Relaxed structures from a DFT study of the reaction O-SiH(NMe2)2* + NH2 → O-SiH(NMe2)(NMeCH2)* + NH3 (hydrogen abstraction by a radical; following O-H* + SiH(NMe2)3 → O-SiH(NMe2)2* + HNMe2; the grafted Si is bonded to one O of the surface) on α-cristobalite SiO2(101) with 4.9 single silanols per nm²

They can include metastable forms, forms that only their symmetry keeps from distorting, and reference structures, such as a clean host or a free molecule. Many lattices were held, and may come from another functional. Learned potentials proposed many of the starting structures, and made any amorphous part.

A slab (4 C, 28 H, 2 N, 64 O and 33 Si atoms), relaxed in r2SCAN+rVV10 with the first 40 atoms held:
131
Lattice="12.8567 0 0 -2.0524 12.6918 0 0 0 27.5" pbc="T T F"
H 7.08 2.814 6
H 3.353 5.987 6
H -0.375 9.16 6
H 8.755 12.333 6
H 1.73 0.184 6.474
H 10.859 3.357 6.474
H 7.132 6.53 6.474
H 3.405 9.703 6.474
O 5.86 1.102 7.332
O 2.133 4.275 7.332
O 11.262 7.448 7.332
O 7.535 10.621 7.332
Si 6.589 2.542 7.355
Si 2.862 5.715 7.355
Si -0.866 8.888 7.355
Si 8.264 12.061 7.355
Si 2.254 0.295 7.843
O 9.267 0.518 7.773
Si 11.383 3.467 7.843
O 5.539 3.691 7.773
Si 7.656 6.64 7.843
O 1.812 6.864 7.773
Si 3.929 9.813 7.843
O 10.941 10.037 7.773
O 0 2.816 7.898
O 9.129 5.989 7.898
O 5.402 9.162 7.898
O 1.675 12.335 7.898
Si 5.232 0.017 8.345
O 2.383 1.84 8.29
Si 1.505 3.19 8.345
O 11.512 5.013 8.29
Si 10.634 6.363 8.345
O 7.785 8.186 8.29
Si 6.907 9.536 8.345
O 4.058 11.358 8.29
O 7.806 2.577 8.414
O 4.078 5.75 8.414
O 0.351 8.923 8.414
O 9.481 12.096 8.414
Si 9.107 1.722 8.848
O 10.408 2.678 8.865
Si 5.376 4.888 8.856
O 6.679 5.846 8.867
Si 1.651 8.069 8.862
O 2.958 9.017 8.865
Si 10.776 11.238 8.851
O -0.774 12.19 8.867
O 5.286 0.654 9.821
O 1.536 3.832 9.824
O 10.663 7.001 9.825
O 6.902 10.159 9.836
O 8.929 1.148 10.347
O 5.178 4.289 10.346
O 10.534 10.673 10.344
O 1.457 7.552 10.385
Si 4.593 0.37 11.245
O 0.072 2.16 11.224
O 9.155 5.361 11.222
O 1.777 11.636 11.182
Si 0.866 3.573 11.262
Si 9.975 6.759 11.258
O 5.486 8.508 11.317
Si 6.264 9.93 11.299
O 3.552 1.57 11.546
O -0.143 4.787 11.6
O 8.975 7.98 11.589
O 5.258 11.144 11.652
Si 9.401 1.387 11.876
Si 5.635 4.485 11.889
Si 1.907 7.744 11.935
Si 11.051 10.867 11.866
O -0.332 10.242 12.018
O 10.863 0.764 12.149
O 7.12 3.901 12.143
O 9.528 2.957 12.237
O 3.375 7.122 12.174
O 5.721 6.05 12.261
O -1.677 12.43 12.26
O 5.735 0.404 12.393
Si 12.415 1.125 12.37
O 2.025 3.565 12.392
Si 8.661 4.313 12.362
O 11.123 6.745 12.398
Si 4.932 7.45 12.422
O 2.007 9.293 12.399
O 7.447 9.967 12.401
Si 1.181 10.689 12.37
Si 3.33 2.662 12.723
Si -0.398 5.901 12.75
O 8.33 0.64 12.823
O 4.605 3.658 12.834
Si 8.756 9.089 12.753
O 10.031 10.08 12.848
Si 5.041 12.293 12.77
O 0.85 6.923 12.854
O 1.258 11.547 13.737
O -0.197 1.822 13.828
O 8.885 4.997 13.829
O 5.145 8.047 13.916
H 3.141 0.895 14.055
H 0.718 1.781 14.149
O 3.002 1.859 14.105
H 9.798 4.968 14.155
O -0.735 5.157 14.162
H 6.054 8.226 14.193
O 8.422 8.344 14.163
O 4.862 11.622 14.219
H -0.411 4.253 14.266
H 8.711 7.429 14.259
H 5.953 1.589 14.522
H 1.938 11.388 14.496
H 3.408 9.268 15.043
H 6.981 2.597 15.549
H 1.707 9.324 15.54
C 6.173 1.853 15.558
C 2.719 9.654 15.798
N 2.772 11.126 15.832
Si 4.409 11.776 15.773
H 5.274 2.331 15.972
N 6.563 0.682 16.326
H 5.271 10.934 16.63
H 0.859 11.355 16.672
H 2.986 9.218 16.77
H 3.98 0.067 16.864
C 1.889 11.668 16.872
C 6.856 0.981 17.715
H 7.651 1.736 17.786
H 2.163 11.312 17.876
H 7.195 0.084 18.24
H 5.974 1.374 18.242

A slab (4 C, 30 H, 3 N, 64 O and 33 Si atoms, net moment 1 μB), relaxed in r2SCAN+rVV10 with the first 40 atoms held:
134
Lattice="12.8567 0 0 -2.0524 12.6918 0 0 0 27.5" pbc="T T F"
H 7.08 2.814 6
H 3.353 5.987 6
H -0.375 9.16 6
H 8.755 12.333 6
H 1.73 0.184 6.474
H 10.859 3.357 6.474
H 7.132 6.53 6.474
H 3.405 9.703 6.474
O 5.86 1.102 7.332
O 2.133 4.275 7.332
O 11.262 7.448 7.332
O 7.535 10.621 7.332
Si 6.589 2.542 7.355
Si 2.862 5.715 7.355
Si -0.866 8.888 7.355
Si 8.264 12.061 7.355
Si 2.254 0.294 7.843
O 9.266 0.518 7.774
Si 11.383 3.467 7.843
O 5.539 3.691 7.774
Si 7.656 6.64 7.843
O 1.812 6.864 7.774
Si 3.929 9.813 7.843
O 10.942 10.037 7.774
O 0 2.816 7.898
O 9.129 5.989 7.898
O 5.402 9.162 7.898
O 1.675 12.335 7.898
Si 5.232 0.017 8.345
O 2.383 1.84 8.29
Si 1.505 3.19 8.345
O 11.512 5.013 8.29
Si 10.634 6.363 8.345
O 7.785 8.186 8.29
Si 6.907 9.536 8.345
O 4.058 11.358 8.29
O 7.806 2.577 8.414
O 4.078 5.75 8.414
O 0.351 8.923 8.414
O 9.48 12.096 8.414
Si 9.107 1.721 8.848
O 10.409 2.677 8.866
Si 5.377 4.889 8.855
O 6.679 5.846 8.868
Si 1.651 8.069 8.863
O 2.959 9.017 8.865
Si 10.776 11.238 8.852
O -0.774 12.191 8.867
O 5.285 0.655 9.82
O 1.537 3.829 9.826
O 10.659 6.999 9.827
O 6.905 10.16 9.835
O 8.919 1.149 10.346
O 5.179 4.287 10.345
O 10.536 10.676 10.346
O 1.458 7.552 10.386
Si 4.594 0.366 11.242
O 0.068 2.158 11.222
O 9.16 5.355 11.228
O 1.776 11.634 11.18
Si 0.865 3.569 11.263
Si 9.975 6.757 11.261
O 5.488 8.505 11.311
Si 6.263 9.929 11.295
O 3.55 1.566 11.542
O -0.142 4.784 11.603
O 8.974 7.976 11.597
O 5.252 11.14 11.64
Si 9.394 1.379 11.876
Si 5.637 4.485 11.886
Si 1.908 7.745 11.936
Si 11.052 10.867 11.87
O -0.332 10.245 12.025
O 10.858 0.755 12.134
O 7.12 3.898 12.144
O 9.523 2.947 12.244
O 3.377 7.124 12.177
O 5.723 6.049 12.258
O -1.679 12.432 12.267
O 5.736 0.404 12.388
Si 12.406 1.122 12.366
O 2.022 3.553 12.397
Si 8.662 4.307 12.366
O 11.127 6.745 12.398
Si 4.936 7.45 12.42
O 2.007 9.294 12.4
O 7.445 9.969 12.398
Si 1.183 10.692 12.375
Si 3.335 2.659 12.715
O 8.328 0.625 12.823
O 4.604 3.659 12.831
Si -0.395 5.9 12.752
Si 8.752 9.09 12.755
O 10.03 10.079 12.848
Si 5.035 12.282 12.765
O 0.853 6.921 12.855
O 1.274 11.551 13.739
O -0.222 1.826 13.824
O 8.884 4.991 13.834
O 5.154 8.044 13.913
H 3.164 0.885 14.053
O 3.024 1.851 14.103
H 0.679 1.753 14.171
H 9.795 4.964 14.162
O -0.729 5.154 14.164
H 6.063 8.226 14.189
O 8.411 8.356 14.169
O 4.846 11.595 14.203
H -0.428 4.241 14.255
H 8.713 7.447 14.279
H 6.103 1.584 14.492
H 1.936 11.358 14.518
H 3.392 9.207 15.001
C 6.289 1.814 15.542
H 1.697 9.248 15.526
H 7.14 2.507 15.594
C 2.713 9.579 15.77
N 2.755 11.052 15.822
Si 4.388 11.716 15.76
H 5.401 2.344 15.927
H 3.167 2.532 16.169
N 6.548 0.619 16.317
H 5.253 10.857 16.597
H 2.998 9.135 16.733
H 0.849 11.27 16.683
C 1.882 11.57 16.887
H 1.926 12.66 16.925
N 3.488 2.536 17.147
H 3.603 3.535 17.357
C 6.712 0.893 17.734
H 7.538 1.599 17.894
H 2.16 11.172 17.873
H 5.798 1.332 18.16
H 4.892 12.668 18.281

A slab (4 C, 30 H, 3 N, 64 O and 33 Si atoms, net moment 1 μB), relaxed in r2SCAN+rVV10 with the first 40 atoms held:
134
Lattice="12.8567 0 0 -2.0524 12.6918 0 0 0 27.5" pbc="T T F"
H 7.08 2.814 6
H 3.353 5.987 6
H -0.375 9.16 6
H 8.755 12.333 6
H 1.73 0.184 6.474
H 10.859 3.357 6.474
H 7.132 6.53 6.474
H 3.405 9.703 6.474
O 5.86 1.102 7.332
O 2.133 4.275 7.332
O 11.262 7.448 7.332
O 7.535 10.621 7.332
Si 6.589 2.542 7.355
Si 2.862 5.715 7.355
Si -0.866 8.888 7.355
Si 8.264 12.061 7.355
Si 2.254 0.294 7.843
O 9.266 0.518 7.774
Si 11.383 3.467 7.843
O 5.539 3.691 7.774
Si 7.656 6.64 7.843
O 1.812 6.864 7.774
Si 3.929 9.813 7.843
O 10.942 10.037 7.774
O 0 2.816 7.898
O 9.129 5.989 7.898
O 5.402 9.162 7.898
O 1.675 12.335 7.898
Si 5.232 0.017 8.345
O 2.383 1.84 8.29
Si 1.505 3.19 8.345
O 11.512 5.013 8.29
Si 10.634 6.363 8.345
O 7.785 8.186 8.29
Si 6.907 9.536 8.345
O 4.058 11.358 8.29
O 7.806 2.577 8.414
O 4.078 5.75 8.414
O 0.351 8.923 8.414
O 9.48 12.096 8.414
Si 9.107 1.721 8.85
O 10.408 2.678 8.865
Si 5.376 4.888 8.856
O 6.679 5.846 8.867
Si 1.652 8.069 8.862
O 2.958 9.018 8.865
Si 10.776 11.238 8.852
O -0.774 12.19 8.867
O 5.281 0.654 9.822
O 1.53 3.834 9.822
O 10.659 7.002 9.825
O 6.908 10.162 9.833
O 8.927 1.149 10.349
O 5.179 4.286 10.345
O 10.535 10.674 10.345
O 1.463 7.549 10.385
Si 4.585 0.38 11.245
O 0.065 2.17 11.231
O 9.154 5.366 11.228
O 1.757 11.651 11.186
Si 0.859 3.582 11.262
Si 9.97 6.766 11.259
O 5.477 8.516 11.306
Si 6.257 9.936 11.291
O 3.55 1.585 11.545
O -0.149 4.798 11.598
O 8.97 7.987 11.589
O 5.251 11.155 11.624
Si 9.395 1.386 11.88
Si 5.634 4.488 11.887
Si 1.908 7.749 11.935
Si 11.045 10.873 11.869
O -0.34 10.245 12.031
O 7.118 3.905 12.149
O 10.858 0.767 12.155
O 9.521 2.956 12.239
O 5.723 6.056 12.247
O 3.376 7.132 12.189
O -1.681 12.437 12.259
O 5.727 0.405 12.394
Si 12.41 1.132 12.376
O 2.022 3.582 12.388
Si 8.66 4.316 12.366
O 11.121 6.758 12.397
Si 4.938 7.456 12.416
O 2.007 9.301 12.385
O 7.434 9.973 12.399
Si 1.175 10.693 12.372
Si 3.324 2.676 12.723
Si -0.401 5.912 12.749
O 8.321 0.636 12.825
O 4.602 3.668 12.836
Si 8.745 9.097 12.751
O 10.019 10.089 12.848
Si 5.033 12.289 12.757
O 0.849 6.932 12.854
O 1.267 11.537 13.747
O -0.203 1.825 13.835
O 8.888 4.998 13.834
O 5.175 8.05 13.908
H 3.139 0.918 14.08
O 2.984 1.879 14.103
H 0.709 1.782 14.163
H 9.801 4.969 14.157
O -0.743 5.17 14.161
H 6.091 8.213 14.174
O 8.403 8.356 14.162
O 4.853 11.58 14.189
H -0.401 4.275 14.282
H 8.716 7.45 14.272
H 1.936 11.336 14.497
H 5.694 1.376 14.656
H 3.409 9.161 14.959
H 6.787 2.452 15.535
H 1.707 9.222 15.458
C 6.022 1.676 15.652
C 2.725 9.524 15.728
N 2.794 10.993 15.831
Si 4.423 11.625 15.753
H 5.158 2.097 16.177
N 6.571 0.531 16.375
H 5.342 10.779 16.542
H 2.985 9.044 16.681
H 0.887 11.186 16.684
C 1.916 11.493 16.898
H 1.946 12.582 16.959
C 7.082 0.79 17.637
H 7.359 1.815 17.859
H 2.193 11.084 17.88
H 5.529 12.673 18.156
H 5.002 1.483 18.668
N 4.039 1.818 18.653
H 4.083 2.83 18.711
H 3.605 1.501 19.514

A slab (4 C, 27 H, 2 N, 64 O and 33 Si atoms, net moment 1 μB), relaxed in r2SCAN+rVV10 with the first 40 atoms held:
130
Lattice="12.8567 0 0 -2.0524 12.6918 0 0 0 27.5" pbc="T T F"
H 7.08 2.814 6
H 3.353 5.987 6
H -0.375 9.16 6
H 8.755 12.333 6
H 1.73 0.184 6.474
H 10.859 3.357 6.474
H 7.132 6.53 6.474
H 3.405 9.703 6.474
O 5.86 1.102 7.332
O 2.133 4.275 7.332
O 11.262 7.448 7.332
O 7.535 10.621 7.332
Si 6.589 2.542 7.355
Si 2.862 5.715 7.355
Si -0.866 8.888 7.355
Si 8.264 12.061 7.355
Si 2.254 0.295 7.843
O 9.267 0.518 7.773
Si 11.383 3.467 7.843
O 5.539 3.691 7.773
Si 7.656 6.64 7.843
O 1.812 6.864 7.773
Si 3.929 9.813 7.843
O 10.941 10.037 7.773
O 0 2.816 7.898
O 9.129 5.989 7.898
O 5.402 9.162 7.898
O 1.675 12.335 7.898
Si 5.232 0.017 8.345
O 2.383 1.84 8.29
Si 1.505 3.19 8.345
O 11.512 5.013 8.29
Si 10.634 6.363 8.345
O 7.785 8.186 8.29
Si 6.907 9.536 8.345
O 4.058 11.358 8.29
O 7.806 2.577 8.414
O 4.078 5.75 8.414
O 0.351 8.923 8.414
O 9.481 12.096 8.414
Si 9.11 1.723 8.846
O 10.409 2.681 8.863
Si 5.378 4.89 8.855
O 6.679 5.848 8.865
Si 1.649 8.065 8.854
O 2.954 9.019 8.867
Si 10.779 11.238 8.853
O -0.773 12.192 8.866
O 5.258 0.646 9.829
O 1.53 3.836 9.821
O 10.667 7.008 9.821
O 6.882 10.164 9.838
O 8.953 1.146 10.342
O 5.19 4.295 10.347
O 1.441 7.494 10.352
O 10.57 10.669 10.351
O 0.103 2.146 11.236
O 9.164 5.365 11.212
O 1.751 11.656 11.236
Si 4.585 0.384 11.267
Si 0.865 3.577 11.262
Si 9.98 6.764 11.253
O 5.476 8.508 11.314
Si 6.254 9.929 11.309
O 3.556 1.588 11.594
O -0.17 4.769 11.599
O 8.974 7.98 11.58
O 5.246 11.132 11.703
Si 9.428 1.398 11.87
Si 5.666 4.498 11.885
Si 1.924 7.674 11.888
Si 11.066 10.859 11.882
O 7.144 3.893 12.133
O 3.39 7.043 12.099
O -0.32 10.232 12.084
O 10.884 0.762 12.155
O 9.564 2.969 12.214
O 5.772 6.062 12.256
O 2.051 9.236 12.294
O -1.662 12.42 12.279
O 5.732 0.404 12.404
Si 12.437 1.12 12.386
O 2.033 3.609 12.382
Si 8.684 4.313 12.355
O 11.131 6.757 12.39
Si 4.926 7.432 12.405
O 7.447 9.959 12.402
Si 1.218 10.615 12.366
Si 3.336 2.718 12.735
Si -0.404 5.893 12.745
O 8.335 0.664 12.792
O 4.627 3.689 12.834
O 0.867 6.888 12.833
Si 8.756 9.079 12.751
O 10.032 10.071 12.844
Si 5.05 12.317 12.791
O -0.167 1.812 13.843
O 8.908 4.998 13.82
O 1.396 11.323 13.827
O 5.053 8.032 13.903
O 2.956 1.994 14.148
H 0.753 1.792 14.15
H 9.816 4.951 14.158
O -0.76 5.17 14.162
H 5.941 8.201 14.241
O 8.436 8.338 14.164
H 3.332 1.12 14.308
H -0.39 4.292 14.318
H 8.718 7.419 14.258
H 2.203 11.11 14.309
O 4.875 11.748 14.288
H 8.531 11.699 14.419
H 5.977 1.573 14.624
C 8.139 11.575 15.437
H 10.638 1.413 15.527
H 7.722 10.568 15.524
C 6.044 1.808 15.689
N 7.121 12.573 15.73
C 9.603 1.197 15.756
H 6.685 2.698 15.793
Si 5.457 12.125 15.79
H 8.875 1.983 15.893
H 5.041 2.086 16.036
H 8.975 11.659 16.141
N 6.545 0.673 16.444
H 5.349 10.892 16.592
C 6.633 0.938 17.871
H 7.329 1.76 18.097
H 5.647 1.208 18.269
H 6.98 0.049 18.403

A slab (4 C, 27 H, 2 N, 64 O and 33 Si atoms, net moment 1 μB), relaxed in r2SCAN+rVV10 with the first 40 atoms held:
130
Lattice="12.8567 0 0 -2.0524 12.6918 0 0 0 27.5" pbc="T T F"
H 7.08 2.814 6
H 3.353 5.987 6
H -0.375 9.16 6
H 8.755 12.333 6
H 1.73 0.184 6.474
H 10.859 3.357 6.474
H 7.132 6.53 6.474
H 3.405 9.703 6.474
O 5.86 1.102 7.332
O 2.133 4.275 7.332
O 11.262 7.448 7.332
O 7.535 10.621 7.332
Si 6.589 2.542 7.355
Si 2.862 5.715 7.355
Si -0.866 8.888 7.355
Si 8.264 12.061 7.355
Si 2.254 0.295 7.843
O 9.267 0.518 7.773
Si 11.383 3.467 7.843
O 5.539 3.691 7.773
Si 7.656 6.64 7.843
O 1.812 6.864 7.773
Si 3.929 9.813 7.843
O 10.941 10.037 7.773
O 0 2.816 7.898
O 9.129 5.989 7.898
O 5.402 9.162 7.898
O 1.675 12.335 7.898
Si 5.232 0.017 8.345
O 2.383 1.84 8.29
Si 1.505 3.19 8.345
O 11.512 5.013 8.29
Si 10.634 6.363 8.345
O 7.785 8.186 8.29
Si 6.907 9.536 8.345
O 4.058 11.358 8.29
O 7.806 2.577 8.414
O 4.078 5.75 8.414
O 0.351 8.923 8.414
O 9.481 12.096 8.414
Si 9.11 1.724 8.846
O 10.41 2.68 8.863
Si 5.378 4.891 8.855
O 6.68 5.848 8.865
Si 1.648 8.065 8.854
O 2.954 9.018 8.867
Si 10.778 11.238 8.853
O -0.772 12.19 8.867
O 5.266 0.631 9.837
O 1.533 3.833 9.822
O 10.673 7.01 9.818
O 6.889 10.158 9.839
O 8.946 1.153 10.343
O 5.189 4.305 10.35
O 1.429 7.499 10.352
O 10.557 10.675 10.351
O 0.108 2.137 11.232
O 9.157 5.365 11.194
Si 9.977 6.761 11.245
Si 4.596 0.375 11.279
Si 0.867 3.569 11.261
O 5.456 8.514 11.311
Si 6.25 9.925 11.304
O 1.744 11.656 11.252
O 3.572 1.588 11.593
O -0.172 4.757 11.598
O 8.976 7.982 11.566
O 5.255 11.143 11.679
Si 9.422 1.408 11.869
Si 5.658 4.514 11.889
Si 1.909 7.668 11.891
Si 11.05 10.859 11.883
O 7.135 3.909 12.141
O 3.376 7.036 12.089
O -0.336 10.226 12.069
O 10.878 0.772 12.151
O 9.554 2.979 12.218
O 5.761 6.077 12.267
O 2.03 9.227 12.313
O -1.669 12.418 12.29
O 5.735 0.39 12.427
Si 12.432 1.121 12.386
O 2.03 3.595 12.386
Si 8.677 4.327 12.351
O 11.126 6.746 12.384
Si 4.905 7.443 12.405
O 7.434 9.933 12.407
Si 1.2 10.609 12.367
Si 3.341 2.713 12.736
Si -0.414 5.879 12.744
O 8.343 0.661 12.796
O 4.616 3.706 12.834
O 0.857 6.876 12.835
Si 8.753 9.063 12.752
O 10.013 10.078 12.847
Si 5.061 12.306 12.791
O -0.188 1.823 13.841
O 8.906 5.047 13.8
O 1.371 11.324 13.829
O 4.997 8.051 13.901
O 2.986 1.972 14.147
H 9.809 4.988 14.149
H 3.296 1.061 14.239
H 0.726 1.8 14.164
O -0.773 5.151 14.157
H 8.664 7.353 14.195
H 5.858 8.321 14.24
O 8.47 8.3 14.158
H -0.44 4.255 14.293
O 4.951 11.674 14.27
H 7.743 11.654 14.291
H 2.06 10.963 14.397
H 6.05 2.382 14.618
C 8.049 11.557 15.334
H 8.587 10.607 15.447
C 6.113 1.923 15.612
H 8.758 12.372 15.552
H 5.285 1.215 15.717
N 7.382 1.238 15.808
C 8.509 2.04 15.846
H 8.386 3.113 15.794
Si 5.379 12.202 15.776
H 9.482 1.58 15.926
N 6.896 11.589 16.215
H 5.977 2.708 16.364
H 4.334 11.696 16.692
C 7.248 11.481 17.62
H 7.792 10.547 17.806
H 7.885 12.316 17.948
H 6.349 11.479 18.242

A slab (4 C, 27 H, 2 N, 64 O and 33 Si atoms, net moment 1 μB), relaxed in r2SCAN+rVV10 with the first 40 atoms held:
130
Lattice="12.8567 0 0 -2.0524 12.6918 0 0 0 27.5" pbc="T T F"
H 7.08 2.814 6
H 3.353 5.987 6
H -0.375 9.16 6
H 8.755 12.333 6
H 1.73 0.184 6.474
H 10.859 3.357 6.474
H 7.132 6.53 6.474
H 3.405 9.703 6.474
O 5.86 1.102 7.332
O 2.133 4.275 7.332
O 11.262 7.448 7.332
O 7.535 10.621 7.332
Si 6.589 2.542 7.355
Si 2.862 5.715 7.355
Si -0.866 8.888 7.355
Si 8.264 12.061 7.355
Si 2.254 0.295 7.843
O 9.267 0.518 7.773
Si 11.383 3.467 7.843
O 5.539 3.691 7.773
Si 7.656 6.64 7.843
O 1.812 6.864 7.773
Si 3.929 9.813 7.843
O 10.941 10.037 7.773
O 0 2.816 7.898
O 9.129 5.989 7.898
O 5.402 9.162 7.898
O 1.675 12.335 7.898
Si 5.232 0.017 8.345
O 2.383 1.84 8.29
Si 1.505 3.19 8.345
O 11.512 5.013 8.29
Si 10.634 6.363 8.345
O 7.785 8.186 8.29
Si 6.907 9.536 8.345
O 4.058 11.358 8.29
O 7.806 2.577 8.414
O 4.078 5.75 8.414
O 0.351 8.923 8.414
O 9.481 12.096 8.414
Si 9.107 1.722 8.852
O 10.41 2.675 8.866
Si 5.377 4.892 8.858
O 6.682 5.846 8.865
Si 1.646 8.064 8.852
O 2.954 9.016 8.868
Si 10.782 11.239 8.85
O -0.773 12.195 8.866
O 5.256 0.669 9.814
O 1.538 3.831 9.824
O 10.684 7.002 9.819
O 6.898 10.133 9.853
O 1.404 7.492 10.342
O 10.585 10.671 10.349
O 8.927 1.156 10.357
O 5.186 4.328 10.362
O 0.099 2.148 11.23
O 9.196 5.337 11.207
Si 9.994 6.749 11.246
O 1.804 11.643 11.227
Si 4.599 0.391 11.253
Si 0.873 3.572 11.265
Si 6.282 9.899 11.331
O 5.487 8.492 11.364
O 8.981 7.965 11.55
O 3.547 1.568 11.596
O -0.158 4.764 11.606
O 5.283 11.124 11.689
Si 9.417 1.377 11.885
Si 5.656 4.514 11.905
Si 1.919 7.657 11.869
Si 11.087 10.868 11.876
O 3.38 6.999 12.012
O 10.884 0.757 12.136
O 7.139 3.911 12.13
O -0.293 10.255 12.082
O 9.532 2.942 12.27
O 5.754 6.064 12.338
O 2.066 9.217 12.276
O -1.65 12.43 12.276
O 5.777 0.45 12.356
Si 12.434 1.12 12.376
O 2.032 3.582 12.396
Si 8.68 4.312 12.359
O 11.141 6.753 12.386
Si 4.881 7.427 12.437
O 7.468 9.908 12.436
Si 1.254 10.607 12.354
Si 3.342 2.696 12.744
Si -0.397 5.89 12.749
Si 8.806 9.045 12.747
O 8.371 0.603 12.845
O 4.626 3.674 12.836
O 0.874 6.884 12.838
O 10.05 10.08 12.83
Si 5.045 12.301 12.77
O -0.202 1.813 13.839
O 8.892 5.029 13.813
O 1.452 11.314 13.815
O 4.824 8.032 13.926
H 9.804 5.031 14.142
H 8.62 7.305 14.138
H 3.295 1.041 14.248
H 0.708 1.784 14.171
O 3.001 1.957 14.159
O -0.76 5.165 14.164
O 8.671 8.27 14.163
H 2.298 11.133 14.246
O 4.711 11.684 14.222
H -0.409 4.277 14.304
H 5.579 8.371 14.444
H 6.409 1.504 14.799
H 8.453 10.53 15.145
H 7.827 2.423 15.318
H 7.899 12.177 15.507
C 7.032 1.747 15.661
Si 5.178 11.655 15.793
C 7.919 11.147 15.869
N 6.558 10.656 16.062
C 6.398 9.292 16.242
N 7.589 0.551 16.27
H 6.407 2.3 16.377
H 7.289 8.696 16.391
H 4.059 10.969 16.48
H 5.444 8.949 16.626
H 8.477 11.116 16.813
H 9.197 1.469 17.281
C 8.327 0.831 17.488
H 6.635 12.598 17.943
H 7.699 1.351 18.226

A slab (4 C, 27 H, 2 N, 64 O and 33 Si atoms, net moment 1 μB), relaxed in r2SCAN+rVV10 with the first 40 atoms held:
130
Lattice="12.8567 0 0 -2.0524 12.6918 0 0 0 27.5" pbc="T T F"
H 7.08 2.814 6
H 3.353 5.987 6
H -0.375 9.16 6
H 8.755 12.333 6
H 1.73 0.184 6.474
H 10.859 3.357 6.474
H 7.132 6.53 6.474
H 3.405 9.703 6.474
O 5.86 1.102 7.332
O 2.133 4.275 7.332
O 11.262 7.448 7.332
O 7.535 10.621 7.332
Si 6.589 2.542 7.355
Si 2.862 5.715 7.355
Si -0.866 8.888 7.355
Si 8.264 12.061 7.355
Si 2.254 0.295 7.843
O 9.267 0.518 7.773
Si 11.383 3.467 7.843
O 5.539 3.691 7.773
Si 7.656 6.64 7.843
O 1.812 6.864 7.773
Si 3.929 9.813 7.843
O 10.941 10.037 7.773
O 0 2.816 7.898
O 9.129 5.989 7.898
O 5.402 9.162 7.898
O 1.675 12.335 7.898
Si 5.232 0.017 8.345
O 2.383 1.84 8.29
Si 1.505 3.19 8.345
O 11.512 5.013 8.29
Si 10.634 6.363 8.345
O 7.785 8.186 8.29
Si 6.907 9.536 8.345
O 4.058 11.358 8.29
O 7.806 2.577 8.414
O 4.078 5.75 8.414
O 0.351 8.923 8.414
O 9.481 12.096 8.414
Si 9.107 1.721 8.848
O 10.408 2.678 8.865
Si 5.377 4.889 8.855
O 6.679 5.846 8.867
Si 1.651 8.069 8.862
O 2.958 9.018 8.865
Si 10.776 11.238 8.851
O -0.774 12.19 8.867
O 5.284 0.656 9.82
O 1.534 3.829 9.825
O 10.66 7.001 9.826
O 6.903 10.161 9.835
O 8.927 1.147 10.346
O 5.18 4.288 10.345
O 10.532 10.672 10.343
O 1.459 7.548 10.384
Si 4.589 0.371 11.242
O 0.072 2.159 11.229
O 9.16 5.358 11.226
O 1.771 11.638 11.178
Si 0.866 3.572 11.266
Si 9.975 6.759 11.26
O 5.488 8.505 11.309
Si 6.263 9.928 11.296
O 3.549 1.571 11.546
O -0.143 4.786 11.605
O 8.973 7.977 11.594
O 5.252 11.139 11.647
Si 9.402 1.382 11.875
Si 5.638 4.483 11.888
Si 1.91 7.742 11.933
Si 11.05 10.864 11.865
O -0.334 10.237 12.014
O 10.863 0.758 12.146
O 7.122 3.898 12.142
O 9.527 2.951 12.239
O 3.379 7.123 12.176
O 5.725 6.048 12.259
O -1.676 12.427 12.261
O 5.733 0.403 12.388
Si 12.414 1.122 12.373
O 2.025 3.563 12.396
Si 8.664 4.309 12.365
O 11.126 6.749 12.397
Si 4.938 7.449 12.418
O 2.01 9.293 12.391
O 7.445 9.969 12.399
Si 1.179 10.686 12.364
Si 3.332 2.662 12.725
O 8.329 0.632 12.82
O 4.608 3.657 12.833
Si -0.397 5.903 12.752
Si 8.752 9.089 12.754
O 10.03 10.077 12.848
Si 5.037 12.29 12.762
O 0.854 6.923 12.853
O 1.264 11.537 13.735
O -0.203 1.815 13.832
O 8.887 4.991 13.832
O 5.158 8.049 13.909
H 3.15 0.895 14.061
O 3.013 1.859 14.108
H 0.707 1.769 14.162
H 9.798 4.961 14.161
O -0.739 5.167 14.166
H 6.07 8.211 14.189
O 8.409 8.354 14.167
O 4.855 11.618 14.211
H -0.401 4.271 14.287
H 8.718 7.447 14.281
H 5.966 1.519 14.528
H 1.932 11.338 14.492
H 3.424 9.18 15.04
H 1.713 9.231 15.503
C 6.194 1.791 15.558
H 7.048 2.479 15.551
C 2.72 9.56 15.783
N 2.765 11.033 15.83
Si 4.389 11.693 15.763
H 5.322 2.319 15.96
N 6.498 0.609 16.358
H 5.287 10.856 16.585
H 0.834 11.244 16.627
H 2.968 9.119 16.758
C 1.856 11.563 16.855
H 1.89 12.654 16.86
C 6.702 0.828 17.713
H 2.112 11.205 17.861
H 6.787 1.848 18.061
H 7.041 0.004 18.326
